Relaxed structures: Ca2MnN3

In Ca2MnN3, every Ca atom was replaced by Mg or Ba. Each began in the structure of Ca2MnN3, and the atoms and the lattice relaxed within its symmetry.

Ca2MnN3 (P-1), spin-polarized, relaxed in PBEsol (VASP):
{"group": "P-1", "cell": {"a": 5.32, "b": 5.651, "c": 6.239, "alpha": 73.48, "beta": 69.19, "gamma": 64.47}, "sites": [["Ca", "2i", 0.0857, 0.1898, 0.16], ["Ca", "2i", 0.3459, 0.5554, 0.2974], ["Mn", "2i", 0.3553, 0.0609, 0.682], ["N", "2i", 0.1298, 0.3749, 0.7428], ["N", "2i", 0.3005, 0.9132, 0.4856], ["N", "2i", 0.3826, 0.8301, 0.9241]]}

Ba2MnN3 (P-1), held on the lattice of Ca2MnN3, relaxed in PBEsol (VASP):
{"group": "P-1", "cell": {"a": 5.32, "b": 5.652, "c": 6.239, "alpha": 73.48, "beta": 69.18, "gamma": 64.46}, "sites": [["Ba", "2i", 0.0691, 0.1945, 0.1669], ["Ba", "2i", 0.3285, 0.5662, 0.3097], ["Mn", "2i", 0.3716, 0.0531, 0.6807], ["N", "2i", 0.1583, 0.3529, 0.7435], ["N", "2i", 0.2916, 0.9373, 0.492], ["N", "2i", 0.3921, 0.8276, 0.9177]]}
